Relaxed structures: Pm-3m NdHg(110) on P-1 In4Sn3O12(001)

4 cells of NdHg(110) on 2 of In4Sn3O12(001), with [1-11] along [010]; the film is strained by −1.7% and −4.9% in the plane and +3.9% along its normal. The learned potential PET-MAD placed the film on the substrate, for up to three pairs of terminations. DFT then relaxed up to 6 Å on each side of the interface, with the rest of the substrate held and the rest of the film rigid, and the same atoms of each slab alone.

The interface (20 Hg, 32 In, 20 Nd, 96 O and 24 Sn atoms), relaxed in r2SCAN+rVV10:
192
Lattice="-1.011 6.1835 0 -12.3552 0 0 0 0 51.2" pbc="T T F"
O -12.134 0.258 6.83
O -5.957 0.258 6.83
O -9.467 1.635 6.962
O -3.29 1.635 6.962
Sn -7.613 1.059 7.365
Sn -1.435 1.059 7.365
O -7.353 3.173 7.562
O -1.175 3.173 7.562
In -9.416 3.551 7.869
In -3.239 3.551 7.869
O -9.763 5.561 8.171
O -3.585 5.561 8.171
In -10.771 0.534 8.405
In -4.594 0.534 8.405
O -10.947 2.676 8.963
O -4.769 2.676 8.963
O -7.054 1.22 9.333
O -0.876 1.22 9.333
Sn -12.81 3.22 9.494
Sn -6.633 3.22 9.494
O -12.556 5.202 9.731
O -6.379 5.202 9.731
O -8.636 3.621 10.052
O -2.459 3.621 10.052
In -8.941 5.779 10.312
In -2.764 5.779 10.312
O -9.719 0.814 10.501
O -3.541 0.814 10.501
Sn -9.963 2.646 11.371
Sn -3.785 2.646 11.371
O -12.031 3.021 11.383
O -5.853 3.021 11.383
In -11.96 5.579 11.812
In -5.782 5.579 11.812
O -6.827 0.025 12.029
O -0.65 0.025 12.029
O -10.047 4.69 12.025
O -3.869 4.69 12.025
O -10.704 1.329 12.922
O -4.527 1.329 12.922
O -8.496 2.848 12.926
O -2.318 2.848 12.926
In -6.606 1.951 13.103
In -0.429 1.951 13.103
O -12.68 4.611 13.639
O -6.503 4.611 13.639
Sn -8.591 4.865 13.585
Sn -2.413 4.865 13.585
O -7.889 0.529 14.392
O -1.711 0.529 14.392
In -9.732 1.77 14.711
In -3.554 1.77 14.711
O -9.928 3.975 14.9
O -3.75 3.975 14.9
O -12.088 2.336 15.146
O -5.911 2.336 15.146
Sn -11.863 4.346 15.525
Sn -5.685 4.346 15.525
O -10.482 0.14 15.965
O -4.304 0.14 15.965
O -7.595 4.826 16.034
O -1.417 4.826 16.034
In -6.855 0.782 16.299
In -0.678 0.782 16.299
O -8.716 1.979 16.611
O -2.539 1.979 16.611
In -8.939 3.92 17.381
In -2.761 3.92 17.381
O -11.113 4.09 17.445
O -4.935 4.09 17.445
Sn -9.871 0.665 17.891
Sn -3.694 0.665 17.891
O -11.879 1.328 17.993
O -5.701 1.328 17.993
O -9.05 6 18.039
O -2.873 6 18.039
O -9.748 2.441 19.036
O -3.57 2.441 19.036
O -7.41 3.953 18.991
O -1.232 3.953 18.991
Sn -11.755 3.104 19.139
Sn -5.578 3.104 19.139
O -11.525 5.862 19.584
O -5.347 5.862 19.584
In -7.521 6.032 19.648
In -1.343 6.032 19.648
O -6.732 1.79 20.418
O -0.555 1.79 20.418
In -8.593 2.986 20.73
In -2.416 2.986 20.73
O -8.865 5.126 20.995
O -2.688 5.126 20.995
O -11.144 3.628 21.064
O -4.967 3.628 21.064
Sn -10.775 5.607 21.505
Sn -4.597 5.607 21.505
O -9.538 1.433 21.883
O -3.36 1.433 21.883
O -12.71 5.978 22.129
O -6.532 5.978 22.129
In -11.895 1.999 22.318
In -5.717 1.999 22.318
O -7.56 3.239 22.638
O -1.382 3.239 22.638
Sn -7.869 5.087 23.444
Sn -1.692 5.087 23.444
O -9.957 5.342 23.39
O -3.78 5.342 23.39
In -8.843 1.818 23.926
In -2.665 1.818 23.926
O -6.953 0.921 24.103
O -0.776 0.921 24.103
O -10.922 2.44 24.107
O -4.745 2.44 24.107
O -2.425 3.731 25.002
O -12.581 5.249 25.03
O -6.382 5.257 25.007
O -8.611 3.763 25.051
In -10.661 4.388 25.214
In -4.494 4.355 25.177
Sn -11.672 1.122 25.578
Sn -5.495 1.116 25.636
O -3.398 0.82 25.715
O -9.638 0.928 25.852
O -5.681 2.944 26.523
O -11.889 2.914 26.551
In -1.414 4.132 26.76
In -7.487 4.261 26.771
O -6.86 0.229 26.875
O -0.53 0.255 27.06
O -3.706 4.744 27.237
O -10.093 4.901 27.31
Sn -2.605 0.545 27.576
Sn -8.679 0.671 27.673
O -2.324 2.544 27.971
O -8.431 2.694 27.965
O -4.466 0.977 28.197
In -4.588 3.186 28.442
In -10.818 3.33 28.429
O -10.421 1.247 28.738
O -12.854 4.306 28.71
O -6.5 4.398 28.683
In -12.061 0.12 29.121
O -1.84 0.377 29.518
O -7.752 0.495 29.576
In -5.445 0.073 29.798
Sn -1.569 2.757 29.913
Sn -7.621 2.929 29.879
O -5.703 2.309 30.109
O -3.383 3.697 30.36
O -10.568 3.871 30.462
O -11.971 0.192 31.255
Nd -9.189 5.376 31.393
Nd -2.742 5.605 31.622
Nd -11.374 2.282 31.885
Nd -4.99 2.886 32.195
Hg -6.012 5.982 32.626
Hg -8.241 2.187 32.861
Hg -2.068 2.392 33.163
Hg -11.835 5.17 33.226
Hg -6.819 4.101 34.92
Hg -12.459 1.243 35.121
Nd -3.163 0.032 35.182
Nd -6.622 0.903 35.237
Nd -9.888 3.369 35.218
Hg -4.133 3.002 35.509
Nd -1.227 4.225 35.511
Hg -9.649 0.241 35.594
Nd -11.41 0.681 38.132
Hg -5.233 0.681 38.132
Hg -8.574 2.227 38.132
Nd -2.397 2.227 38.132
Hg -11.916 3.772 38.132
Nd -5.738 3.772 38.132
Nd -9.08 5.318 38.132
Hg -2.902 5.318 38.132
Nd -6.903 1.44 40.877
Nd -10.244 2.986 40.877
Nd -1.231 4.532 40.877
Nd -4.572 6.077 40.877
Hg -0.721 1.437 41.428
Hg -4.063 2.983 41.428
Hg -7.405 4.529 41.428
Hg -10.746 6.074 41.428
Hg -5.231 0.669 43.643
Hg -8.573 2.215 43.643
Hg -11.914 3.761 43.643
Hg -2.901 5.307 43.643
Nd -11.414 0.67 44.161
Nd -2.401 2.216 44.161
Nd -5.742 3.762 44.161
Nd -9.084 5.308 44.161

The strained slab of Pm-3m NdHg(110) alone (20 Hg and 20 Nd atoms), relaxed in r2SCAN+rVV10:
40
Lattice="-1.011 6.1835 0 -12.3552 0 0 0 0 25.6" pbc="T T F"
Nd -1.947 2.438 7.082
Nd -8.632 5.53 7.08
Nd -11.064 0.742 7.197
Nd -5.391 3.833 7.198
Hg -4.711 0.769 7.381
Hg -8.295 2.405 7.425
Hg -11.394 3.861 7.383
Hg -2.622 5.496 7.424
Hg -0.539 1.586 9.797
Hg -3.55 3.028 9.755
Hg -7.223 4.678 9.794
Hg -10.233 6.12 9.754
Nd -6.482 1.623 10.072
Nd -9.952 2.994 10.11
Nd -0.811 4.715 10.073
Nd -4.28 6.085 10.109
Nd -11.056 0.781 12.783
Hg -4.879 0.781 12.783
Hg -8.22 2.327 12.783
Nd -2.043 2.327 12.783
Hg -11.562 3.873 12.783
Nd -5.384 3.873 12.783
Nd -8.726 5.418 12.783
Hg -2.548 5.418 12.783
Nd -6.549 1.54 15.529
Nd -9.89 3.086 15.529
Nd -0.877 4.632 15.529
Nd -4.218 6.178 15.529
Hg -0.368 1.537 16.079
Hg -3.709 3.083 16.079
Hg -7.051 4.629 16.079
Hg -10.392 6.175 16.079
Hg -4.877 0.77 18.294
Hg -8.219 2.315 18.294
Hg -11.56 3.861 18.294
Hg -2.547 5.407 18.294
Nd -11.06 0.77 18.812
Nd -2.047 2.316 18.812
Nd -5.388 3.862 18.812
Nd -8.73 5.408 18.812

The interface (20 Hg, 32 In, 20 Nd, 96 O and 24 Sn atoms), relaxed in r2SCAN+rVV10:
192
Lattice="-1.011 6.1835 0 -12.3552 0 0 0 0 51.2" pbc="T T F"
O -7.908 5.146 6.832
O -1.73 5.146 6.832
O -10.549 0.513 7.087
O -4.371 0.513 7.087
In -9.637 5.996 7.22
In -3.459 5.996 7.22
O -8.449 2.102 7.633
O -2.271 2.102 7.633
Sn -10.434 2.302 8.008
Sn -4.256 2.302 8.008
O -10.886 4.237 8.158
O -4.708 4.237 8.158
In -12.871 5.463 8.449
In -6.693 5.463 8.449
O -11.987 1.51 9.028
O -5.81 1.51 9.028
O -9.058 6.157 9.302
O -2.88 6.157 9.302
Sn -7.702 1.959 9.547
Sn -1.524 1.959 9.547
O -7.365 3.924 9.901
O -1.188 3.924 9.901
O -9.685 2.463 10.008
O -3.507 2.463 10.008
In -10.014 4.613 10.303
In -3.836 4.613 10.303
O -11.844 5.729 10.518
O -5.666 5.729 10.518
In -11.041 1.469 11.37
In -4.863 1.469 11.37
O -7.017 1.75 11.48
O -0.84 1.75 11.48
Sn -12.975 4.428 11.841
Sn -6.798 4.428 11.841
O -11.133 3.585 12.007
O -4.955 3.585 12.007
O -8.795 5.096 11.961
O -2.617 5.096 11.961
O -11.831 0.026 13.005
O -5.653 0.026 13.005
O -9.492 1.538 12.959
O -3.315 1.538 12.959
Sn -7.66 0.689 13.107
Sn -1.483 0.689 13.107
O -7.43 3.447 13.553
O -1.252 3.447 13.553
In -9.604 3.617 13.617
In -3.426 3.617 13.617
O -9.826 5.559 14.387
O -3.649 5.559 14.387
In -10.676 0.572 14.699
In -4.499 0.572 14.699
O -7.05 1.214 15.033
O -0.872 1.214 15.033
O -10.948 2.712 14.964
O -4.77 2.712 14.964
Sn -12.858 3.192 15.473
Sn -6.68 3.192 15.473
O -12.632 5.202 15.852
O -6.454 5.202 15.852
O -8.615 3.563 16.098
O -2.437 3.563 16.098
In -8.811 5.768 16.287
In -2.633 5.768 16.287
O -9.643 0.825 16.606
O -3.465 0.825 16.606
Sn -9.952 2.673 17.412
Sn -3.774 2.673 17.412
O -12.04 2.927 17.359
O -5.862 2.927 17.359
In -11.936 5.586 17.895
In -5.759 5.586 17.895
O -6.827 0.025 18.076
O -0.65 0.025 18.076
O -10.047 4.69 18.072
O -3.869 4.69 18.072
O -10.704 1.329 18.969
O -4.527 1.329 18.969
O -8.496 2.848 18.973
O -2.318 2.848 18.973
In -6.606 1.951 19.15
In -0.429 1.951 19.15
Sn -8.591 4.865 19.632
Sn -2.413 4.865 19.632
O -12.68 4.611 19.686
O -6.503 4.611 19.686
O -7.889 0.529 20.438
O -1.711 0.529 20.438
In -9.732 1.77 20.758
In -3.554 1.77 20.758
O -9.928 3.975 20.947
O -3.75 3.975 20.947
O -12.088 2.336 21.193
O -5.911 2.336 21.193
Sn -11.863 4.346 21.571
Sn -5.685 4.346 21.571
O -10.482 0.14 22.012
O -4.304 0.14 22.012
O -7.595 4.826 22.081
O -1.417 4.826 22.081
In -6.855 0.782 22.346
In -0.678 0.782 22.346
O -8.716 1.979 22.658
O -2.539 1.979 22.658
In -8.939 3.92 23.428
In -2.761 3.92 23.428
O -11.113 4.09 23.492
O -4.935 4.09 23.492
Sn -9.871 0.665 23.938
Sn -3.694 0.665 23.938
O -11.879 1.328 24.04
O -5.701 1.328 24.04
O -9.05 6 24.085
O -2.873 6 24.085
O -9.739 2.42 25.081
O -1.273 3.932 25.139
O -7.426 4.021 25.051
O -3.588 2.442 25.156
Sn -11.756 3.079 25.161
Sn -5.609 3.144 25.169
O -11.582 5.838 25.632
O -5.253 5.812 25.579
In -1.389 6.018 25.656
In -7.495 6.083 25.665
O -6.82 1.873 26.437
O -0.515 1.716 26.503
In -8.707 2.906 26.866
In -2.352 2.925 26.852
O -11.092 3.585 27.051
O -4.997 3.693 27.135
O -8.837 5.161 27.097
O -2.631 5.178 27.366
Sn -10.802 5.56 27.499
Sn -4.633 5.665 27.522
O -5.559 0.003 27.812
O -9.654 1.35 27.976
O -3.412 1.481 28.012
In -5.795 2.144 28.324
In -11.814 1.986 28.404
O -12.536 5.899 28.543
O -1.251 3.192 28.703
O -7.682 3.27 28.806
Sn -7.934 5.308 29.091
O -10.075 4.902 29.365
Sn -1.847 5.037 29.437
O -4.315 5.385 29.596
O -0.846 0.914 30.006
In -2.962 1.401 30.096
O -5.308 2.151 30.353
O -11.004 2.322 30.42
Nd -10.321 0.08 30.703
In -9.047 3.191 30.745
O -8.456 1.187 31.146
Nd -4.444 4.027 31.437
Nd -0.536 2.666 31.662
Nd -6.486 0.684 31.887
Hg -1.626 5.74 32.731
Hg -3.365 1.355 32.949
Hg -7.102 3.645 32.971
Hg -10.171 4.426 33.042
Hg -8.33 1.194 34.817
Hg -5.49 5.513 34.933
Hg -2.635 3.98 34.971
Hg -11.151 2.417 35.121
Nd -12.007 5.445 35.168
Nd -5.333 2.369 35.279
Nd -1.642 1.011 35.371
Nd -8.461 4.397 35.598
Nd -6.364 0.207 38.083
Hg -0.186 0.207 38.083
Nd -9.706 1.753 38.083
Hg -3.528 1.753 38.083
Hg -6.87 3.299 38.083
Nd -0.692 3.299 38.083
Hg -10.211 4.845 38.083
Nd -4.034 4.845 38.083
Nd -1.857 0.966 40.828
Nd -5.198 2.512 40.828
Nd -8.54 4.058 40.828
Nd -11.881 5.604 40.828
Hg -8.031 0.963 41.379
Hg -11.372 2.509 41.379
Hg -2.358 4.055 41.379
Hg -5.7 5.601 41.379
Hg -0.185 0.196 43.594
Hg -3.527 1.742 43.594
Hg -6.868 3.287 43.594
Hg -10.21 4.833 43.594
Nd -6.368 0.196 44.112
Nd -9.71 1.742 44.112
Nd -0.696 3.288 44.112
Nd -4.037 4.834 44.112

The interface (20 Hg, 32 In, 20 Nd, 96 O and 24 Sn atoms), relaxed in r2SCAN+rVV10:
192
Lattice="-1.011 6.1835 0 -12.3552 0 0 0 0 51.2" pbc="T T F"
O -8.247 0.141 6.562
O -2.07 0.141 6.562
Sn -8.162 1.909 7.307
Sn -1.984 1.909 7.307
O -10.046 2.599 7.336
O -3.868 2.599 7.336
O -7.559 3.777 7.457
O -1.381 3.777 7.457
In -9.957 4.721 7.739
In -3.779 4.721 7.739
O -11.799 5.727 8.117
O -5.621 5.727 8.117
In -11.055 1.475 8.901
In -4.878 1.475 8.901
O -7.025 1.602 8.942
O -0.847 1.602 8.942
Sn -12.955 4.452 9.299
Sn -6.777 4.452 9.299
O -8.795 5.099 9.467
O -2.618 5.099 9.467
O -11.161 3.542 9.562
O -4.983 3.542 9.562
O -9.461 1.539 10.419
O -3.283 1.539 10.419
O -11.831 0.039 10.528
O -5.654 0.039 10.528
Sn -7.656 0.647 10.654
Sn -1.478 0.647 10.654
O -7.441 3.483 11.053
O -1.264 3.483 11.053
In -9.606 3.615 11.108
In -3.429 3.615 11.108
O -9.839 5.556 11.902
O -3.661 5.556 11.902
In -10.676 0.572 12.207
In -4.499 0.572 12.207
O -7.05 1.214 12.541
O -0.872 1.214 12.541
O -10.948 2.712 12.472
O -4.77 2.712 12.472
Sn -12.858 3.192 12.982
Sn -6.68 3.192 12.982
O -12.632 5.202 13.36
O -6.454 5.202 13.36
O -8.615 3.563 13.606
O -2.437 3.563 13.606
In -8.811 5.768 13.795
In -2.633 5.768 13.795
O -9.643 0.825 14.115
O -3.465 0.825 14.115
Sn -9.952 2.673 14.921
Sn -3.774 2.673 14.921
O -12.04 2.927 14.867
O -5.862 2.927 14.867
In -11.936 5.586 15.403
In -5.759 5.586 15.403
O -6.827 0.025 15.584
O -0.65 0.025 15.584
O -10.047 4.69 15.58
O -3.869 4.69 15.58
O -10.704 1.329 16.477
O -4.527 1.329 16.477
O -8.496 2.848 16.481
O -2.318 2.848 16.481
In -6.606 1.951 16.658
In -0.429 1.951 16.658
Sn -8.591 4.865 17.141
Sn -2.413 4.865 17.141
O -12.68 4.611 17.194
O -6.503 4.611 17.194
O -7.889 0.529 17.947
O -1.711 0.529 17.947
In -9.732 1.77 18.266
In -3.554 1.77 18.266
O -9.928 3.975 18.455
O -3.75 3.975 18.455
O -12.088 2.336 18.701
O -5.911 2.336 18.701
Sn -11.863 4.346 19.08
Sn -5.685 4.346 19.08
O -10.482 0.14 19.52
O -4.304 0.14 19.52
O -7.595 4.826 19.589
O -1.417 4.826 19.589
In -6.855 0.782 19.854
In -0.678 0.782 19.854
O -8.716 1.979 20.166
O -2.539 1.979 20.166
In -8.939 3.92 20.936
In -2.761 3.92 20.936
O -11.113 4.09 21
O -4.935 4.09 21
Sn -9.871 0.665 21.446
Sn -3.694 0.665 21.446
O -11.879 1.328 21.548
O -5.701 1.328 21.548
O -9.05 6 21.594
O -2.873 6 21.594
O -7.41 3.953 22.546
O -1.232 3.953 22.546
O -9.748 2.441 22.591
O -3.57 2.441 22.591
Sn -11.755 3.104 22.694
Sn -5.578 3.104 22.694
O -11.525 5.862 23.139
O -5.347 5.862 23.139
In -7.521 6.032 23.203
In -1.343 6.032 23.203
O -6.732 1.79 23.973
O -0.555 1.79 23.973
In -8.593 2.986 24.285
In -2.416 2.986 24.285
O -11.144 3.628 24.62
O -4.967 3.628 24.62
O -8.865 5.126 24.55
O -2.688 5.126 24.55
Sn -10.757 5.634 25.001
Sn -4.635 5.586 25.082
O -3.34 1.387 25.5
O -9.544 1.452 25.477
O -12.684 6.017 25.639
In -11.894 2.034 25.834
O -6.535 6.003 25.843
In -5.733 2.023 25.862
O -7.577 3.197 26.267
O -1.474 3.232 26.28
Sn -1.743 5.17 26.778
O -9.994 5.309 26.86
Sn -7.945 5.048 27.036
O -3.763 5.011 26.957
In -2.704 1.86 27.534
O -0.814 0.935 27.596
In -8.948 1.791 27.57
O -11.03 2.51 27.647
O -4.808 2.415 27.705
O -7.098 0.838 27.88
O -12.992 4.991 28.523
O -8.827 3.758 28.612
In -10.881 4.512 28.591
O -6.582 5.165 28.695
In -4.588 4.34 28.848
O -3.431 0.442 29.067
O -9.885 0.478 29.134
Sn -11.753 1.194 29.147
Sn -5.486 1.062 29.152
O -2.804 3.12 29.391
O -5.915 2.882 30.136
O -11.483 3.046 30.159
In -7.664 4.151 30.334
In -1.284 4.208 30.443
O -0.636 0.611 30.646
Nd -2.884 1.28 31.12
O -5.138 0.637 31.151
Nd -10.468 3.54 32.14
Nd -6.311 2.077 32.468
Hg -9.334 0.684 32.748
Hg -3.884 4.346 32.846
Nd -1.076 6.092 32.883
Hg -7.786 5.117 33.039
Hg -0.963 2.951 33.277
Hg -8.454 2.942 35.195
Nd -5.744 4.96 35.4
Hg -1.848 0.01 35.533
Nd -9.399 5.929 35.54
Nd -11.409 1.947 35.57
Nd -2.912 2.917 35.571
Hg -5.766 1.691 35.679
Hg -12.422 4.861 35.687
Hg -10.089 0.945 38.342
Nd -3.912 0.945 38.342
Nd -7.253 2.491 38.342
Hg -1.076 2.491 38.342
Nd -10.595 4.037 38.342
Hg -4.417 4.037 38.342
Hg -7.759 5.583 38.342
Nd -1.581 5.583 38.342
Nd -8.418 0.158 41.088
Nd -11.759 1.704 41.088
Nd -2.746 3.25 41.088
Nd -6.087 4.796 41.088
Hg -2.237 0.155 41.638
Hg -5.578 1.701 41.638
Hg -8.92 3.247 41.638
Hg -12.261 4.793 41.638
Hg -10.088 0.934 43.853
Hg -1.074 2.479 43.853
Hg -4.416 4.025 43.853
Hg -7.757 5.571 43.853
Nd -3.916 0.934 44.371
Nd -7.257 2.48 44.371
Nd -10.599 4.026 44.371
Nd -1.585 5.572 44.371
